Relaxed structures from a DFT study of N on Ge's site next to a vacancy of Ge in Ge (Fd-3m)

They can include metastable forms and reference structures, such as a clean host or a free molecule. Learned potentials proposed many of the starting structures, and made any amorphous part.

A periodic cell (Ge214N, net moment 1 μB), relaxed in HSE06:
215
Lattice="-16.9712 0.0001 0 -0.0001 16.9732 0 0 0 -16.9735" pbc="T T T"
Ge -16.411 11.887 -16.613
Ge -16.263 0.706 -16.275
Ge -10.612 0.711 -16.271
Ge -4.947 0.7 -16.267
Ge -7.767 3.546 -16.254
Ge -2.125 3.542 -16.263
Ge -13.465 3.567 -16.277
Ge -16.36 6.424 -16.273
Ge -10.612 6.373 -16.267
Ge -13.441 9.194 -16.277
Ge -7.759 9.187 -16.254
Ge -10.605 12.015 -16.273
Ge -13.448 14.839 -16.284
Ge -7.759 14.834 -16.267
Ge -2.117 14.857 -16.271
Ge -4.913 6.37 -16.211
Ge -4.884 11.967 -16.231
Ge -1.084 7.84 -15.127
Ge -14.989 10.583 -15.001
Ge -0.732 13.321 -14.981
Ge -12.046 2.132 -14.863
Ge -0.713 2.117 -14.861
Ge -14.899 4.992 -14.869
Ge -12.03 7.784 -14.858
Ge -3.465 10.431 -14.922
Ge -9.19 10.602 -14.856
Ge -12.045 13.417 -14.872
Ge -6.334 13.417 -14.851
Ge -14.86 16.248 -14.868
Ge -9.203 16.247 -14.859
Ge -3.535 16.263 -14.853
Ge -6.383 2.094 -14.848
Ge -9.208 4.946 -14.85
Ge -3.578 4.887 -14.809
Ge -6.377 7.755 -14.82
Ge -16.461 9.171 -13.625
Ge -13.452 0.702 -13.451
Ge -16.28 3.547 -13.454
Ge -13.465 6.379 -13.455
Ge -2.177 6.37 -13.474
Ge -13.531 11.995 -13.528
Ge -2.157 11.968 -13.504
Ge -16.283 14.77 -13.523
Ge -7.8 0.688 -13.433
Ge -2.121 0.7 -13.441
Ge -10.629 3.536 -13.439
Ge -4.981 3.483 -13.406
Ge -7.801 6.351 -13.42
Ge -10.615 9.193 -13.444
Ge -4.954 9.178 -13.433
Ge -7.771 12.016 -13.445
Ge -10.626 14.831 -13.449
Ge -4.95 14.851 -13.437
Ge -0.723 4.969 -12.052
Ge -14.957 7.8 -12.132
Ge -12.076 10.607 -12.079
Ge -0.735 10.598 -12.068
Ge -14.866 13.421 -12.055
Ge -3.537 13.418 -12.053
Ge -0.706 16.219 -12.072
Ge -14.861 2.128 -12.038
Ge -9.206 2.122 -12.023
Ge -3.539 2.094 -12.004
Ge -6.378 4.937 -12.009
Ge -12.045 4.962 -12.029
Ge -9.21 7.78 -12.014
Ge -3.567 7.755 -12.01
Ge -6.368 10.605 -12.019
Ge -9.196 13.428 -12.033
Ge -12.027 16.265 -12.037
Ge -6.371 16.259 -12.016
Ge -13.497 9.192 -10.672
Ge -16.276 0.696 -10.641
Ge -10.615 0.703 -10.612
Ge -4.954 0.688 -10.587
Ge -13.45 3.541 -10.614
Ge -7.792 3.53 -10.595
Ge -2.134 3.546 -10.62
Ge -16.286 6.383 -10.637
Ge -10.628 6.368 -10.603
Ge -4.967 6.351 -10.585
Ge -7.785 9.189 -10.602
Ge -2.134 9.187 -10.628
Ge -16.275 12.004 -10.641
Ge -10.628 12.009 -10.638
Ge -4.942 12.016 -10.616
Ge -13.445 14.844 -10.635
Ge -7.781 14.837 -10.606
Ge -2.121 14.834 -10.628
Ge -12.025 2.128 -9.201
Ge -6.364 2.122 -9.18
Ge -0.707 2.132 -9.203
Ge -3.538 4.946 -9.179
Ge -14.862 4.972 -9.21
Ge -9.202 4.956 -9.185
Ge -12.057 7.793 -9.214
Ge -6.374 7.78 -9.177
Ge -0.717 7.789 -9.201
Ge -14.86 10.606 -9.213
Ge -9.198 10.611 -9.189
Ge -3.531 10.602 -9.197
Ge -12.018 13.439 -9.216
Ge -6.354 13.428 -9.191
Ge -0.709 13.422 -9.214
Ge -3.528 16.247 -9.184
Ge -14.851 16.271 -9.218
Ge -9.19 16.266 -9.197
Ge -13.438 0.714 -7.791
Ge -7.775 0.703 -7.772
Ge -2.117 0.711 -7.774
Ge -10.611 3.539 -7.776
Ge -4.948 3.536 -7.757
Ge -16.274 3.572 -7.773
Ge -13.452 6.378 -7.777
Ge -7.784 6.368 -7.759
Ge -2.12 6.373 -7.775
Ge -16.268 9.199 -7.783
Ge -10.615 9.195 -7.772
Ge -4.943 9.193 -7.772
Ge -13.427 12.022 -7.805
Ge -7.749 12.009 -7.758
Ge -2.115 12.015 -7.781
Ge -10.599 14.848 -7.787
Ge -4.938 14.831 -7.76
Ge -16.261 14.852 -7.809
Ge -14.847 2.146 -6.38
Ge -9.186 2.128 -6.362
Ge -12.019 4.967 -6.368
Ge -14.86 7.796 -6.351
Ge -3.53 7.784 -6.357
Ge -12.027 10.618 -6.359
Ge -0.695 10.616 -6.359
Ge -9.171 13.439 -6.369
Ge -14.829 13.454 -6.402
Ge -12.009 16.277 -6.377
Ge -6.35 16.265 -6.359
Ge -0.695 16.257 -6.371
Ge -3.525 2.132 -6.341
Ge -6.358 4.961 -6.341
Ge -0.703 5.003 -6.321
Ge -9.173 7.793 -6.33
Ge -6.308 10.607 -6.311
Ge -3.516 13.417 -6.341
Ge -16.255 0.72 -4.974
Ge -13.435 3.56 -4.951
Ge -10.581 12.021 -4.959
Ge -16.233 12.054 -4.981
Ge -13.418 14.86 -4.969
Ge -10.595 0.714 -4.948
Ge -4.936 0.702 -4.934
Ge -7.773 3.541 -4.936
Ge -2.111 3.567 -4.922
Ge -16.276 6.447 -4.869
Ge -10.61 6.378 -4.935
Ge -4.932 6.379 -4.921
Ge -13.45 9.209 -4.936
Ge -7.715 9.192 -4.889
Ge -2.111 9.194 -4.945
Ge -4.859 11.995 -4.855
Ge -7.752 14.844 -4.941
Ge -2.104 14.839 -4.939
Ge -11.985 13.454 -3.557
Ge -14.821 16.3 -3.565
Ge -12.007 2.146 -3.539
Ge -6.349 2.128 -3.525
Ge -0.701 2.118 -3.544
Ge -14.857 4.973 -3.529
Ge -9.177 4.972 -3.524
Ge -3.519 4.992 -3.488
Ge -12.036 7.796 -3.526
Ge -9.174 10.606 -3.526
Ge -14.855 10.655 -3.531
Ge -6.332 13.421 -3.52
Ge -0.655 13.44 -3.532
Ge -3.519 16.248 -3.526
Ge -9.168 16.271 -3.535
Ge -6.256 7.799 -3.429
Ge -0.722 7.902 -3.412
Ge -3.386 10.583 -3.397
Ge -13.405 12.054 -2.153
Ge -16.228 14.89 -2.158
Ge -13.412 0.72 -2.131
Ge -7.746 0.696 -2.11
Ge -2.113 0.706 -2.122
Ge -16.252 3.521 -2.134
Ge -4.933 3.547 -2.106
Ge -10.613 3.572 -2.112
Ge -13.517 6.447 -2.109
Ge -7.75 6.383 -2.1
Ge -10.603 9.199 -2.118
Ge -7.746 12.004 -2.111
Ge -4.864 14.77 -2.103
Ge -10.578 14.852 -2.125
Ge -2.115 6.424 -2.026
Ge -16.409 9.534 -1.976
Ge -1.775 11.887 -1.975
Ge -4.762 9.171 -1.925
N -0.408 10.91 -1.007
Ge -14.854 13.44 -0.759
Ge -14.842 2.118 -0.713
Ge -9.183 2.132 -0.707
Ge -3.527 2.117 -0.702
Ge -0.69 4.93 -0.724
Ge -12.065 5.003 -0.712
Ge -6.335 4.969 -0.691
Ge -9.186 7.789 -0.698
Ge -14.974 7.902 -0.692
Ge -12.028 10.616 -0.719
Ge -6.319 10.598 -0.679
Ge -3.407 13.321 -0.683
Ge -9.173 13.422 -0.706
Ge -6.315 16.219 -0.709
Ge -12.015 16.257 -0.72
Ge -0.695 16.261 -0.72
Ge -3.261 7.839 -0.331

A periodic cell (Ge214N, charge -3), relaxed in HSE06:
215
Lattice="-16.9712 0.0001 0 -0.0001 16.9732 0 0 0 -16.9735" pbc="T T T"
Ge -1.953 9.362 -16.575
Ge -16.261 0.67 -16.263
Ge -10.618 0.697 -16.271
Ge -4.931 0.687 -16.26
Ge -13.444 3.538 -16.268
Ge -7.771 3.543 -16.268
Ge -2.114 3.533 -16.269
Ge -16.264 6.379 -16.265
Ge -10.627 6.384 -16.26
Ge -4.928 6.387 -16.277
Ge -7.781 9.201 -16.269
Ge -10.645 12.026 -16.263
Ge -4.936 12.023 -16.265
Ge -13.51 14.777 -16.306
Ge -7.777 14.843 -16.268
Ge -13.53 9.317 -16.166
Ge -1.998 14.757 -16.166
Ge -15.118 10.951 -15.12
Ge -0.365 13.169 -15.12
Ge -12.019 2.126 -14.852
Ge -6.351 2.121 -14.862
Ge -0.699 2.107 -14.86
Ge -14.85 4.959 -14.852
Ge -9.193 4.964 -14.862
Ge -3.518 4.97 -14.862
Ge -12.063 7.815 -14.881
Ge -6.345 7.797 -14.862
Ge -0.651 7.922 -14.946
Ge -9.208 10.617 -14.86
Ge -3.393 10.664 -14.946
Ge -6.356 13.437 -14.852
Ge -3.501 16.224 -14.881
Ge -9.189 16.268 -14.852
Ge -12.053 13.45 -14.839
Ge -14.837 16.235 -14.839
Ge -2.094 6.457 -13.523
Ge -4.858 9.221 -13.523
Ge -16.163 9.318 -13.532
Ge -13.509 11.983 -13.51
Ge -1.997 12.123 -13.532
Ge -16.304 14.779 -13.51
Ge -13.441 0.706 -13.443
Ge -7.769 0.71 -13.44
Ge -2.114 0.683 -13.447
Ge -16.266 3.538 -13.445
Ge -10.604 3.546 -13.44
Ge -4.935 3.544 -13.447
Ge -13.439 6.386 -13.44
Ge -7.771 6.38 -13.447
Ge -10.631 9.201 -13.447
Ge -7.777 12.021 -13.445
Ge -10.608 14.846 -13.443
Ge -4.929 14.848 -13.44
Ge -0.707 4.997 -12.07
Ge -14.88 7.815 -12.064
Ge -12.055 10.637 -12.056
Ge -6.317 10.609 -12.07
Ge -0.701 10.615 -12.084
Ge -14.838 13.45 -12.054
Ge -3.5 13.407 -12.064
Ge -0.679 16.232 -12.056
Ge -14.85 2.125 -12.021
Ge -9.191 2.123 -12.027
Ge -3.522 2.114 -12.038
Ge -12.028 4.962 -12.029
Ge -6.36 4.954 -12.034
Ge -9.2 7.793 -12.038
Ge -3.516 7.799 -12.046
Ge -9.189 13.437 -12.021
Ge -12.021 16.267 -12.022
Ge -6.353 16.26 -12.029
Ge -16.269 0.697 -10.618
Ge -10.607 0.708 -10.608
Ge -4.939 0.704 -10.612
Ge -13.438 3.546 -10.606
Ge -7.775 3.539 -10.613
Ge -2.111 3.551 -10.638
Ge -16.258 6.384 -10.628
Ge -10.611 6.376 -10.612
Ge -4.94 6.376 -10.631
Ge -13.446 9.201 -10.632
Ge -7.764 9.204 -10.638
Ge -2.099 9.217 -10.634
Ge -16.261 12.026 -10.645
Ge -10.617 12.018 -10.619
Ge -4.931 12.029 -10.628
Ge -13.441 14.846 -10.61
Ge -7.769 14.849 -10.606
Ge -2.114 14.841 -10.632
Ge -12.025 2.123 -9.192
Ge -6.361 2.117 -9.199
Ge -0.704 2.121 -9.195
Ge -3.532 4.949 -9.211
Ge -14.86 4.964 -9.195
Ge -9.198 4.954 -9.199
Ge -12.037 7.793 -9.201
Ge -6.366 7.783 -9.211
Ge -0.708 7.788 -9.206
Ge -14.858 10.616 -9.209
Ge -9.194 10.611 -9.195
Ge -3.528 10.608 -9.206
Ge -12.02 13.437 -9.19
Ge -6.351 13.427 -9.195
Ge -0.699 13.429 -9.209
Ge -14.85 16.268 -9.19
Ge -9.191 16.262 -9.192
Ge -3.523 16.251 -9.201
Ge -13.438 0.71 -7.77
Ge -7.775 0.703 -7.776
Ge -2.111 0.678 -7.765
Ge -16.266 3.544 -7.772
Ge -10.611 3.539 -7.776
Ge -4.945 3.53 -7.785
Ge -13.445 6.38 -7.772
Ge -7.784 6.37 -7.785
Ge -2.12 6.364 -7.793
Ge -16.267 9.201 -7.782
Ge -10.636 9.204 -7.765
Ge -4.951 9.196 -7.793
Ge -13.444 12.021 -7.778
Ge -7.771 12.021 -7.772
Ge -2.114 12.02 -7.782
Ge -16.266 14.843 -7.778
Ge -10.605 14.849 -7.77
Ge -4.935 14.842 -7.772
Ge -14.86 2.121 -6.352
Ge -9.198 2.117 -6.362
Ge -3.532 2.105 -6.366
Ge -6.371 4.944 -6.371
Ge -12.033 4.954 -6.361
Ge -0.713 4.962 -6.354
Ge -9.21 7.783 -6.366
Ge -3.547 7.768 -6.386
Ge -6.353 10.602 -6.354
Ge -0.71 10.606 -6.355
Ge -14.85 13.437 -6.357
Ge -9.194 13.427 -6.352
Ge -12.028 16.26 -6.353
Ge -6.361 16.255 -6.361
Ge -14.86 7.797 -6.345
Ge -12.069 10.609 -6.318
Ge -3.518 13.427 -6.345
Ge -0.706 16.219 -6.318
Ge -2.12 3.522 -4.952
Ge -4.957 6.358 -4.958
Ge -7.792 9.196 -4.952
Ge -2.141 9.174 -4.965
Ge -16.258 0.688 -4.931
Ge -10.61 0.704 -4.94
Ge -4.939 0.685 -4.94
Ge -13.445 3.543 -4.935
Ge -7.784 3.531 -4.946
Ge -16.275 6.387 -4.928
Ge -10.63 6.376 -4.94
Ge -13.521 9.221 -4.858
Ge -16.264 12.023 -4.937
Ge -10.627 12.029 -4.931
Ge -4.928 12.012 -4.928
Ge -13.439 14.848 -4.929
Ge -7.771 14.842 -4.935
Ge -2.094 14.766 -4.858
Ge -12.036 2.114 -3.522
Ge -6.366 2.105 -3.533
Ge -0.707 2.109 -3.528
Ge -9.21 4.949 -3.533
Ge -3.547 4.93 -3.547
Ge -14.86 4.97 -3.518
Ge -12.045 7.799 -3.516
Ge -6.385 7.768 -3.547
Ge -0.731 7.804 -3.511
Ge -9.205 10.608 -3.528
Ge -3.511 10.584 -3.511
Ge -12.063 13.407 -3.501
Ge -6.345 13.427 -3.518
Ge -14.88 16.225 -3.501
Ge -3.516 16.243 -3.516
Ge -9.2 16.251 -3.522
Ge -14.944 10.664 -3.394
Ge -0.651 13.343 -3.394
Ge -13.446 0.684 -2.114
Ge -7.764 0.678 -2.111
Ge -2.098 0.682 -2.099
Ge -16.267 3.534 -2.114
Ge -4.951 3.522 -2.119
Ge -10.636 3.551 -2.111
Ge -7.792 6.364 -2.119
Ge -2.141 6.35 -2.141
Ge -13.521 6.457 -2.094
Ge -10.632 9.217 -2.099
Ge -4.965 9.174 -2.141
Ge -7.781 12.02 -2.114
Ge -10.631 14.842 -2.114
Ge -4.858 14.766 -2.094
Ge -16.573 9.362 -1.954
Ge -1.954 11.714 -1.954
Ge -13.53 12.123 -1.998
Ge -16.164 14.757 -1.998
N -1.007 10.309 -1.007
Ge -14.858 2.107 -0.699
Ge -9.194 2.12 -0.704
Ge -3.528 2.109 -0.707
Ge -12.069 4.998 -0.706
Ge -6.353 4.962 -0.713
Ge -0.709 4.961 -0.709
Ge -9.205 7.788 -0.707
Ge -3.511 7.804 -0.731
Ge -14.945 7.922 -0.651
Ge -12.082 10.615 -0.7
Ge -6.354 10.606 -0.709
Ge -3.393 13.343 -0.651
Ge -9.208 13.429 -0.699
Ge -12.056 16.232 -0.678
Ge -6.317 16.219 -0.706
Ge -0.701 16.205 -0.7
Ge -15.119 13.168 -0.365

A periodic cell (Ge214N, charge -2, net moment 1 μB), relaxed in HSE06:
215
Lattice="-16.9712 0.0001 0 -0.0001 16.9732 0 0 0 -16.9735" pbc="T T T"
N -1.82 8.894 -16.567
Ge -16.261 0.707 -16.271
Ge -10.601 0.703 -16.265
Ge -4.941 0.703 -16.26
Ge -13.436 3.549 -16.275
Ge -2.114 3.544 -16.273
Ge -7.731 3.584 -16.266
Ge -16.282 6.378 -16.301
Ge -10.587 6.378 -16.265
Ge -13.443 9.19 -16.273
Ge -10.592 12.012 -16.256
Ge -13.479 14.802 -16.269
Ge -2.111 14.838 -16.277
Ge -4.848 6.5 -16.214
Ge -7.711 9.194 -16.235
Ge -16.396 11.921 -16.23
Ge -7.745 14.824 -16.242
Ge -4.655 11.879 -15.911
Ge -0.871 7.931 -15.176
Ge -12.026 2.125 -14.855
Ge -6.357 2.127 -14.853
Ge -0.709 2.122 -14.858
Ge -14.867 4.969 -14.866
Ge -3.533 4.957 -14.854
Ge -12.017 7.788 -14.856
Ge -14.86 10.61 -14.858
Ge -12.022 13.428 -14.854
Ge -14.867 16.247 -14.855
Ge -3.537 16.245 -14.851
Ge -9.173 4.968 -14.846
Ge -9.157 10.613 -14.844
Ge -6.307 13.396 -14.844
Ge -0.806 13.377 -14.805
Ge -9.181 16.256 -14.85
Ge -6.27 7.878 -14.747
Ge -4.703 9.504 -13.682
Ge -2.477 11.879 -13.73
Ge -16.407 9.235 -13.561
Ge -13.456 6.385 -13.453
Ge -7.742 6.39 -13.455
Ge -2.173 6.5 -13.539
Ge -16.297 14.818 -13.464
Ge -13.45 0.704 -13.448
Ge -7.788 0.723 -13.436
Ge -2.127 0.703 -13.447
Ge -4.95 3.544 -13.437
Ge -16.278 3.556 -13.45
Ge -10.612 3.551 -13.447
Ge -10.593 9.201 -13.444
Ge -13.442 12.02 -13.441
Ge -7.753 12.028 -13.408
Ge -10.612 14.851 -13.437
Ge -4.976 14.867 -13.412
Ge -0.879 10.668 -12.173
Ge -0.733 5.04 -12.111
Ge -14.945 7.808 -12.113
Ge -3.641 7.876 -12.116
Ge -6.302 10.554 -12.085
Ge -3.544 13.396 -12.08
Ge -14.865 2.128 -12.035
Ge -9.205 2.134 -12.022
Ge -3.534 2.127 -12.03
Ge -12.034 4.969 -12.033
Ge -6.366 4.96 -12.021
Ge -9.174 7.784 -12.029
Ge -12.023 10.606 -12.032
Ge -14.876 13.427 -12.035
Ge -9.195 13.434 -12.022
Ge -0.718 16.248 -12.037
Ge -12.035 16.264 -12.026
Ge -6.376 16.291 -12.012
Ge -2.121 3.584 -10.656
Ge -13.486 9.195 -10.661
Ge -2.153 9.194 -10.675
Ge -16.342 11.993 -10.691
Ge -16.276 0.701 -10.624
Ge -10.614 0.706 -10.611
Ge -4.951 0.723 -10.599
Ge -13.441 3.539 -10.622
Ge -7.779 3.543 -10.608
Ge -16.284 6.384 -10.638
Ge -10.605 6.377 -10.622
Ge -4.933 6.389 -10.644
Ge -7.756 9.215 -10.631
Ge -10.613 12.021 -10.604
Ge -4.979 12.027 -10.633
Ge -13.453 14.84 -10.616
Ge -2.146 14.824 -10.642
Ge -7.784 14.856 -10.603
Ge -12.026 2.125 -9.199
Ge -6.365 2.134 -9.181
Ge -0.718 2.135 -9.225
Ge -14.861 4.961 -9.219
Ge -9.192 4.963 -9.194
Ge -3.542 4.968 -9.213
Ge -12.04 7.791 -9.224
Ge -6.358 7.784 -9.213
Ge -0.73 7.804 -9.23
Ge -14.893 10.614 -9.24
Ge -9.188 10.603 -9.199
Ge -3.544 10.613 -9.23
Ge -12.034 13.433 -9.192
Ge -6.366 13.435 -9.191
Ge -0.722 13.422 -9.223
Ge -14.861 16.262 -9.2
Ge -9.198 16.267 -9.189
Ge -3.538 16.256 -9.206
Ge -13.438 0.702 -7.787
Ge -7.776 0.706 -7.772
Ge -2.123 0.702 -7.785
Ge -16.267 3.534 -7.801
Ge -10.602 3.538 -7.784
Ge -4.941 3.551 -7.775
Ge -13.434 6.367 -7.799
Ge -7.765 6.377 -7.781
Ge -2.123 6.378 -7.799
Ge -16.275 9.195 -7.799
Ge -10.608 9.195 -7.778
Ge -4.944 9.2 -7.794
Ge -13.459 12.01 -7.792
Ge -7.783 12.021 -7.773
Ge -2.131 12.012 -7.794
Ge -16.276 14.832 -7.794
Ge -10.611 14.845 -7.776
Ge -4.951 14.851 -7.775
Ge -14.853 2.117 -6.375
Ge -9.188 2.125 -6.36
Ge -3.532 2.125 -6.36
Ge -12.014 4.955 -6.372
Ge -6.354 4.969 -6.352
Ge -0.707 4.953 -6.388
Ge -14.846 7.783 -6.386
Ge -3.531 7.788 -6.37
Ge -12.029 10.606 -6.358
Ge -6.355 10.606 -6.363
Ge -0.713 10.605 -6.37
Ge -14.864 13.426 -6.362
Ge -9.195 13.433 -6.352
Ge -3.533 13.428 -6.364
Ge -0.716 16.233 -6.357
Ge -12.023 16.263 -6.363
Ge -6.361 16.264 -6.351
Ge -9.163 7.791 -6.347
Ge -16.263 0.687 -4.96
Ge -13.426 3.528 -4.96
Ge -16.249 6.353 -4.979
Ge -10.588 6.367 -4.952
Ge -13.435 14.838 -4.952
Ge -10.6 0.702 -4.948
Ge -4.939 0.704 -4.936
Ge -7.765 3.539 -4.945
Ge -2.112 3.549 -4.95
Ge -4.934 6.385 -4.93
Ge -13.444 9.187 -4.942
Ge -7.726 9.195 -4.9
Ge -2.115 9.19 -4.943
Ge -16.277 12.01 -4.936
Ge -10.594 12.01 -4.927
Ge -4.947 12.02 -4.944
Ge -7.771 14.84 -4.933
Ge -2.119 14.802 -4.908
Ge -0.702 2.112 -3.551
Ge -0.683 7.756 -3.557
Ge -12.011 2.117 -3.533
Ge -6.352 2.128 -3.521
Ge -14.837 4.945 -3.549
Ge -9.167 4.961 -3.525
Ge -3.522 4.969 -3.519
Ge -12 7.783 -3.539
Ge -14.868 10.596 -3.518
Ge -9.147 10.614 -3.493
Ge -3.53 10.61 -3.526
Ge -12.024 13.426 -3.522
Ge -6.353 13.428 -3.51
Ge -0.725 13.354 -3.451
Ge -14.853 16.244 -3.533
Ge -3.532 16.247 -3.519
Ge -9.187 16.262 -3.525
Ge -6.274 7.808 -3.441
Ge -13.426 0.687 -2.122
Ge -7.763 0.701 -2.109
Ge -2.117 0.707 -2.125
Ge -16.243 3.511 -2.143
Ge -10.586 3.534 -2.119
Ge -4.937 3.556 -2.107
Ge -13.407 6.353 -2.137
Ge -7.749 6.384 -2.102
Ge -2.086 6.378 -2.104
Ge -16.281 9.162 -2.105
Ge -10.587 9.195 -2.11
Ge -13.45 12.01 -2.109
Ge -16.276 14.831 -2.11
Ge -10.593 14.832 -2.109
Ge -4.924 14.819 -2.09
Ge -4.826 9.236 -1.979
Ge -2.158 11.921 -1.99
Ge -7.696 11.993 -2.044
Ge -14.835 2.112 -0.712
Ge -9.161 2.136 -0.697
Ge -3.53 2.122 -0.705
Ge -0.679 4.925 -0.735
Ge -11.998 4.953 -0.707
Ge -6.276 5.04 -0.681
Ge -14.829 7.756 -0.731
Ge -9.156 7.805 -0.685
Ge -12.016 10.605 -0.701
Ge -14.935 13.354 -0.689
Ge -9.164 13.422 -0.692
Ge -12.029 16.233 -0.699
Ge -6.35 16.248 -0.697
Ge -0.71 16.267 -0.705
Ge -3.583 13.377 -0.609
Ge -3.212 7.93 -0.544
Ge -0.866 10.288 -0.549
Ge -6.213 10.669 -0.536
